Relaxed structures: P63/mmc MoTe2(0001) on C2/m MnPS3(001)

3 cells of MoTe2(0001) on 1 of MnPS3(001), with [1-100] along [1-10]; the film is strained by −1.9% and −1.9% in the plane and +1.5% along its normal. The learned potential PET-MAD placed the film on the substrate, for up to three pairs of terminations. DFT then relaxed up to 6 Å on each side of the interface, with the rest of the substrate held and the rest of the film rigid, and the same atoms of each slab alone.

The interface (6 Mn, 12 Mo, 6 P, 18 S and 24 Te atoms), relaxed in r2SCAN+rVV10:
66
Lattice="3.0137 -5.2192 0 6.0274 0 0 0 0 60.48" pbc="T T F"
S 3.032 -3.523 7.911
S 6.046 -1.696 7.911
S 3.108 0 7.919
P 5.069 0 8.431
Mn 5.066 -3.475 9.528
Mn 2.052 -1.744 9.528
P 5.063 0 10.626
S 7.1 -3.523 11.145
S 4.086 -1.696 11.145
S 0.997 0 11.137
S 5.019 -3.523 14.408
S 2.006 -1.696 14.408
S 5.095 0 14.416
P 1.029 0 14.928
Mn 7.054 -3.475 16.025
Mn 4.04 -1.744 16.025
P 1.023 0 17.122
S 3.06 -3.523 17.642
S 6.074 -1.696 17.642
S 2.985 0 17.634
S 7.009 -3.519 20.892
S 3.995 -1.7 20.893
S 1.05 0 20.902
P 3.016 0 21.409
Mn 3.013 -3.476 22.511
Mn 6.026 -1.744 22.511
P 3.014 0 23.606
S 5.044 -3.518 24.124
S 2.031 -1.701 24.123
S 4.979 -0.001 24.12
Te 7.033 -3.486 27.461
Te 4.019 -1.752 27.461
Te 1 -0.009 27.46
Mo 3.013 -3.489 29.274
Mo 6.027 -1.749 29.274
Mo 3.013 -0.009 29.272
Te 7.031 -3.489 31.091
Te 4.018 -1.749 31.091
Te 1.005 -0.009 31.091
Te 3.039 -3.493 34.59
Te 6.053 -1.753 34.59
Te 3.039 -0.013 34.59
Mo 7.057 -3.494 36.409
Mo 4.044 -1.754 36.409
Mo 1.03 -0.015 36.409
Te 3.038 -3.493 38.229
Te 6.051 -1.754 38.229
Te 3.038 -0.014 38.229
Te 7.056 -3.493 41.819
Te 4.042 -1.754 41.819
Te 1.028 -0.014 41.819
Mo 3.037 -3.491 43.637
Mo 6.05 -1.752 43.637
Mo 3.037 -0.012 43.637
Te 7.056 -3.494 45.455
Te 4.042 -1.754 45.455
Te 1.029 -0.014 45.455
Te 3.042 -3.491 48.956
Te 6.056 -1.751 48.956
Te 3.042 -0.011 48.956
Mo 7.061 -3.491 50.774
Mo 4.047 -1.751 50.774
Mo 1.033 -0.012 50.774
Te 3.041 -3.493 52.587
Te 6.055 -1.753 52.587
Te 3.041 -0.013 52.587

The strained slab of P63/mmc MoTe2(0001) alone (12 Mo and 24 Te atoms), relaxed in r2SCAN+rVV10:
36
Lattice="3.0137 -5.2192 0 6.0274 0 0 0 0 38.4" pbc="T T F"
Te 7.072 -3.491 6.636
Te 4.058 -1.751 6.636
Te 1.044 -0.012 6.636
Mo 3.053 -3.489 8.449
Mo 6.066 -1.75 8.448
Mo 3.052 -0.009 8.449
Te 7.071 -3.49 10.267
Te 4.056 -1.749 10.267
Te 1.042 -0.01 10.267
Te 3.053 -3.494 13.768
Te 6.067 -1.754 13.768
Te 3.053 -0.015 13.768
Mo 7.071 -3.496 15.586
Mo 4.058 -1.756 15.586
Mo 1.044 -0.016 15.586
Te 3.052 -3.495 17.406
Te 6.065 -1.755 17.406
Te 3.052 -0.015 17.406
Te 7.07 -3.495 20.997
Te 4.056 -1.755 20.997
Te 1.042 -0.015 20.997
Mo 3.051 -3.493 22.815
Mo 6.064 -1.753 22.815
Mo 3.051 -0.013 22.815
Te 7.07 -3.495 24.633
Te 4.056 -1.755 24.633
Te 1.042 -0.016 24.633
Te 3.056 -3.492 28.134
Te 6.069 -1.753 28.134
Te 3.056 -0.013 28.134
Mo 7.074 -3.493 29.952
Mo 4.061 -1.753 29.952
Mo 1.047 -0.013 29.952
Te 3.055 -3.494 31.764
Te 6.069 -1.755 31.764
Te 3.055 -0.015 31.764
